Relaxed structures: P42/mnm SnO2(110) on Cmcm CaSO4(001)

2 cells of SnO2(110) on 2 of CaSO4(001), with [001] along [010]; the film is strained by +3.4% and −3.6% in the plane and +0.7% along its normal. The learned potential PET-MAD placed the film on the substrate, for up to three pairs of terminations. DFT then relaxed up to 6 Å on each side of the interface, with the rest of the substrate held and the rest of the film rigid, and the same atoms of each slab alone.

The interface (12 Ca, 96 O, 12 S and 24 Sn atoms), relaxed in r2SCAN+rVV10:
144
Lattice="-4.1084 4.6169 0 -5.1884 -4.6169 0 0 0 53.76" pbc="T T F"
O -5.439 0.873 6.763
O -0.79 0.873 6.763
O -6.306 -1.589 7.875
O -7.536 1.453 7.881
O -2.888 1.453 7.881
S -6.053 1.568 7.893
S -1.405 1.568 7.893
O -5.766 3.028 7.875
Ca -4.05 -0.685 7.983
Ca -3.51 3.932 7.983
O -5.505 0.959 9.139
O -0.857 0.959 9.139
O -3.799 -0.956 10.251
O -3.259 3.661 10.251
O -3.522 -3.06 11.443
S -3.213 -1.615 11.44
O -6.39 -1.476 11.444
O -1.742 -1.476 11.444
Ca -5.259 0.687 11.428
Ca -0.611 0.687 11.428
O -2.982 1.557 11.443
S -2.673 3.002 11.44
O -3.807 -0.946 12.616
O -3.267 3.671 12.616
O -5.49 0.946 13.743
O -0.842 0.946 13.743
O -6.311 -1.568 14.922
Ca -4.035 -0.69 14.922
O -7.546 1.469 14.922
O -2.898 1.469 14.922
S -6.078 1.606 14.922
S -1.429 1.606 14.922
O -5.771 3.049 14.922
Ca -3.495 3.927 14.922
O -5.49 0.946 16.102
O -0.842 0.946 16.102
O -3.807 -0.946 17.228
O -3.267 3.671 17.228
O -3.526 -3.049 18.408
S -3.219 -1.606 18.408
O -6.399 -1.469 18.408
O -1.751 -1.469 18.408
Ca -5.262 0.69 18.408
Ca -0.614 0.69 18.408
O -2.986 1.568 18.408
S -2.679 3.011 18.408
O -3.807 -0.946 19.588
O -3.267 3.671 19.588
O -5.49 0.946 20.714
O -0.842 0.946 20.714
O -3.517 -3.085 21.745
O -6.364 -1.48 21.741
S -6.578 -2.936 21.872
Ca -4.039 -0.644 21.922
S -6.155 1.575 21.873
Ca -3.54 3.938 21.922
O -2.852 1.466 21.967
O -5.772 3.003 21.968
O -5.851 -3.433 23.054
O -5.742 0.796 23.055
O -4.112 -1.128 24.425
O -8.237 -0.66 24.421
O -1.744 -0.547 24.591
O -3.897 1.673 24.593
S -2.873 -1.1 25.296
S -3.218 2.732 25.295
Ca -5.268 -3.503 25.356
Ca -5.743 0.208 25.356
O -7.031 -2.214 25.692
O -6.811 2.114 25.695
O -3.167 -0.245 26.492
O -4.031 3.123 26.492
O -4.981 -2.286 27.344
O -6.982 0.068 27.344
Sn -3.908 -3.382 28.631
O -2.314 -1.978 28.627
Sn -6.019 -1.125 28.632
O -0.432 -0.116 28.645
O -4.479 0.42 28.647
O -2.411 2.073 28.625
Sn -2.483 0.037 28.68
Sn -4.392 2.475 28.68
O -4.922 -2.193 29.989
O -7.083 0.02 29.989
O -2.429 0.064 30.738
O -4.421 2.428 30.737
O -4.982 -4.271 32.066
O -2.937 -2.482 32.059
Sn -4.977 -2.214 32.051
O -7.022 -1.981 32.059
Sn -1.368 -1.064 32.067
O -5.007 -0.157 32.065
Sn -7.051 0.077 32.051
Sn -3.425 1.242 32.067
O -2.396 0.087 33.385
O -4.451 2.395 33.385
O -4.987 -2.219 34.126
O -7.041 0.09 34.126
Sn -3.96 -3.373 35.448
O -2.378 -1.969 35.45
Sn -6.014 -1.064 35.448
O -0.356 -0.158 35.445
Sn -2.394 0.09 35.448
O -4.432 0.339 35.45
O -2.41 2.15 35.445
Sn -4.448 2.399 35.448
O -4.991 -2.222 36.77
O -7.045 0.087 36.77
O -2.393 0.09 37.511
O -4.447 2.398 37.511
O -4.972 -4.278 38.835
O -2.95 -2.467 38.83
Sn -4.988 -2.218 38.833
O -7.027 -1.969 38.835
Sn -1.366 -1.064 38.833
O -5.005 -0.158 38.83
Sn -7.043 0.09 38.833
Sn -3.42 1.244 38.833
O -2.396 0.087 40.154
O -4.451 2.395 40.154
O -4.987 -2.219 40.895
O -7.041 0.09 40.895
Sn -3.963 -3.375 42.182
O -2.39 -1.975 42.224
Sn -6.017 -1.067 42.182
O -0.348 -0.158 42.22
O -4.444 0.334 42.224
O -2.402 2.15 42.22
Sn -2.396 0.087 42.269
Sn -4.451 2.396 42.269
O -4.992 -2.223 43.52
O -7.046 0.085 43.52
O -2.395 0.084 44.333
O -4.449 2.393 44.333
Sn -4.993 -2.223 45.527
Sn -7.047 0.085 45.527
O -4.929 -4.234 45.786
O -3.003 -2.521 45.787
O -6.983 -1.926 45.786
Sn -1.37 -1.071 45.781
O -5.057 -0.213 45.787
Sn -3.424 1.238 45.781
O -2.4 0.081 46.987
O -4.454 2.389 46.987

The strained slab of P42/mnm SnO2(110) alone (48 O and 24 Sn atoms), relaxed in r2SCAN+rVV10:
72
Lattice="-4.1084 4.6169 0 -5.1884 -4.6169 0 0 0 33.6" pbc="T T F"
O -4.985 -2.225 6.954
O -7.039 0.083 6.954
Sn -3.958 -3.379 8.159
O -2.327 -1.928 8.167
Sn -6.012 -1.071 8.159
O -0.4 -0.214 8.165
O -4.381 0.381 8.167
O -2.455 2.095 8.165
Sn -2.39 0.083 8.414
Sn -4.445 2.392 8.414
O -4.984 -2.225 9.612
O -7.039 0.084 9.612
O -2.388 0.086 10.416
O -4.442 2.395 10.416
O -4.978 -4.287 11.721
O -2.932 -2.466 11.718
Sn -4.982 -2.222 11.666
O -7.032 -1.978 11.721
O -4.986 -0.158 11.718
Sn -7.036 0.086 11.666
Sn -1.361 -1.068 11.757
Sn -3.415 1.241 11.757
O -2.388 0.086 13.044
O -4.442 2.395 13.044
O -4.979 -2.219 13.785
O -7.033 0.089 13.785
Sn -3.952 -3.373 15.107
O -2.37 -1.97 15.109
Sn -6.006 -1.065 15.107
O -0.348 -0.159 15.104
Sn -2.386 0.09 15.107
O -4.424 0.339 15.109
O -2.402 2.149 15.104
Sn -4.44 2.398 15.107
O -4.982 -2.222 16.429
O -7.037 0.086 16.429
O -2.385 0.089 17.17
O -4.439 2.398 17.17
O -4.964 -4.278 18.494
O -2.942 -2.468 18.489
Sn -4.98 -2.219 18.492
O -7.018 -1.97 18.494
Sn -1.358 -1.065 18.492
O -4.996 -0.159 18.489
Sn -7.034 0.09 18.492
Sn -3.412 1.244 18.492
O -2.388 0.086 19.814
O -4.442 2.395 19.814
O -4.979 -2.219 20.555
O -7.033 0.089 20.555
Sn -3.954 -3.376 21.841
Sn -6.009 -1.067 21.841
O -2.382 -1.975 21.884
O -0.339 -0.159 21.88
Sn -2.388 0.087 21.928
O -4.436 0.333 21.884
O -2.393 2.15 21.88
Sn -4.442 2.395 21.928
O -4.984 -2.224 23.179
O -7.038 0.085 23.179
O -2.386 0.084 23.992
O -4.441 2.392 23.992
Sn -4.985 -2.224 25.187
Sn -7.039 0.085 25.187
O -4.921 -4.235 25.446
O -2.995 -2.522 25.447
O -6.975 -1.927 25.446
Sn -1.361 -1.071 25.44
O -5.049 -0.214 25.447
Sn -3.416 1.237 25.44
O -2.392 0.08 26.646
O -4.446 2.389 26.646
